Relaxed structures: CuAl3As2Se2

In CuAl3As2Se2, one Al atom in 12 (next to 2 As and 2 Se) was replaced by Ge or Sn. All runs used one cell of 32 atoms, in which the atoms and the lattice relaxed.

Ge substituting for Al (next to 2 As and 2 Se) in CuAl3As2Se2 (P-4m2), 1 in 12, relaxed in r2SCAN (VASP):
32
Lattice="0 8.012 0 -7.9453 0 0 3.9727 4.006 11.2738" pbc="T T T"
Se -5.959 4.134 1.313
Se -5.959 7.884 1.313
Se -1.986 4.007 1.389
Se -1.986 8.011 1.389
Ge -5.959 2.003 2.73
Al -1.986 2.003 2.778
Al -5.959 6.009 2.792
Al -1.986 6.009 2.788
As -3.934 2.003 4.248
As -0.039 2.003 4.248
As -3.97 6.009 4.211
As -0.003 6.009 4.211
Al -3.965 4.021 5.649
Al -0.008 4.021 5.649
Al -3.965 7.997 5.649
Al -0.008 7.997 5.649
As -1.986 4.018 7.097
As 1.986 4.017 7.07
As -1.986 7.999 7.097
As 1.986 8.001 7.07
Al -1.986 6.009 8.521
Al 1.986 6.009 8.499
Al -1.986 10.015 8.485
Al 1.986 10.015 8.454
Se -3.98 6.009 9.921
Se 0.008 6.009 9.921
Se -3.989 10.015 9.873
Se 0.016 10.015 9.873
Cu 0.007 8.033 11.261
Cu 3.966 8.033 11.261
Cu 0.007 11.997 11.261
Cu 3.966 11.997 11.261

Ge substituting for Al (next to 2 As and 2 Se) in CuAl3As2Se2 (P-4m2), 1 in 12, relaxed in PBEsol (GPAW):
32
Lattice="0 8.0167 0 -7.9502 0 0 3.9751 4.0083 11.2299" pbc="T T T"
Se -1.988 4.01 1.348
Se -5.963 4.124 1.285
Se -5.963 7.901 1.285
Se -1.988 8.015 1.348
Ge -5.963 2.004 2.7
Al -1.988 2.004 2.75
Al -5.963 6.012 2.768
Al -1.988 6.013 2.76
As -3.943 2.004 4.216
As -0.032 2.004 4.216
As -3.971 6.013 4.187
As -0.004 6.013 4.187
Al -3.967 4.021 5.625
Al -0.008 4.021 5.625
Al -3.967 8.004 5.625
Al -0.008 8.004 5.625
As -1.988 4.019 7.078
As 1.988 4.018 7.051
As -1.988 8.007 7.078
As 1.988 8.007 7.051
Al 1.988 10.021 8.441
Al -1.988 6.013 8.501
Al 1.988 6.013 8.48
Al -1.988 10.021 8.471
Se -3.983 6.013 9.914
Se 0.008 6.013 9.914
Se -3.99 10.021 9.874
Se 0.015 10.021 9.874
Cu 0.007 8.032 11.216
Cu 3.968 8.032 11.216
Cu 0.007 12.01 11.216
Cu 3.968 12.01 11.216

Sn substituting for Al (next to 2 As and 2 Se) in CuAl3As2Se2 (P-4m2), 1 in 12, relaxed in r2SCAN (VASP):
32
Lattice="0 8.0554 0 -7.9755 0 0 3.9877 4.0277 11.3154" pbc="T T T"
Se -5.982 4.285 1.209
Se -5.982 7.798 1.209
Se -1.994 4.022 1.42
Se -1.994 8.061 1.42
Sn -5.982 2.014 2.66
Al -1.994 2.014 2.828
Al -5.982 6.042 2.809
Al -1.994 6.042 2.808
As -3.983 6.042 4.232
As -0.004 6.042 4.232
As -3.889 2.014 4.345
As -0.099 2.014 4.345
Al -3.966 4.061 5.696
Al -0.021 4.061 5.696
Al -3.966 8.023 5.696
Al -0.021 8.023 5.696
As 1.994 4.053 7.094
As 1.994 8.03 7.094
As -1.994 4.061 7.158
As -1.994 8.023 7.158
Al 1.994 10.069 8.447
Al 1.994 6.042 8.539
Al -1.994 10.069 8.512
Al -1.994 6.042 8.593
Se -4.025 10.069 9.871
Se 0.037 10.069 9.871
Se -4.007 6.042 9.976
Se 0.019 6.042 9.976
Cu 0.053 8.093 11.272
Cu 3.935 8.093 11.272
Cu 0.053 12.046 11.272
Cu 3.935 12.046 11.272

Sn substituting for Al (next to 2 As and 2 Se) in CuAl3As2Se2 (P-4m2), 1 in 12, relaxed in PBEsol (GPAW):
32
Lattice="0 8.054 0 -7.9806 0 0 3.9903 4.027 11.2731" pbc="T T T"
Se -5.985 4.277 1.182
Se -5.985 7.804 1.182
Se -1.995 4.022 1.375
Se -1.995 8.059 1.375
Sn -5.985 2.014 2.634
Al -1.995 2.014 2.795
Al -5.985 6.041 2.793
Al -1.995 6.041 2.775
As -3.981 6.041 4.207
As -0.009 6.041 4.207
As -3.898 2.014 4.313
As -0.092 2.014 4.313
Al -3.966 4.059 5.674
Al -0.024 4.059 5.674
Al -3.966 8.022 5.674
Al -0.024 8.022 5.674
As -1.995 4.058 7.141
As 1.995 4.054 7.072
As -1.995 8.023 7.141
As 1.995 8.027 7.072
Al 1.995 10.068 8.427
Al 1.995 6.041 8.523
Al -1.995 10.068 8.501
Al -1.995 6.041 8.579
Se -4.029 10.068 9.871
Se 0.039 10.068 9.871
Se -4.01 6.041 9.973
Se 0.02 6.041 9.973
Cu 0.048 8.088 11.232
Cu 3.942 8.088 11.232
Cu 0.048 12.047 11.232
Cu 3.942 12.047 11.232
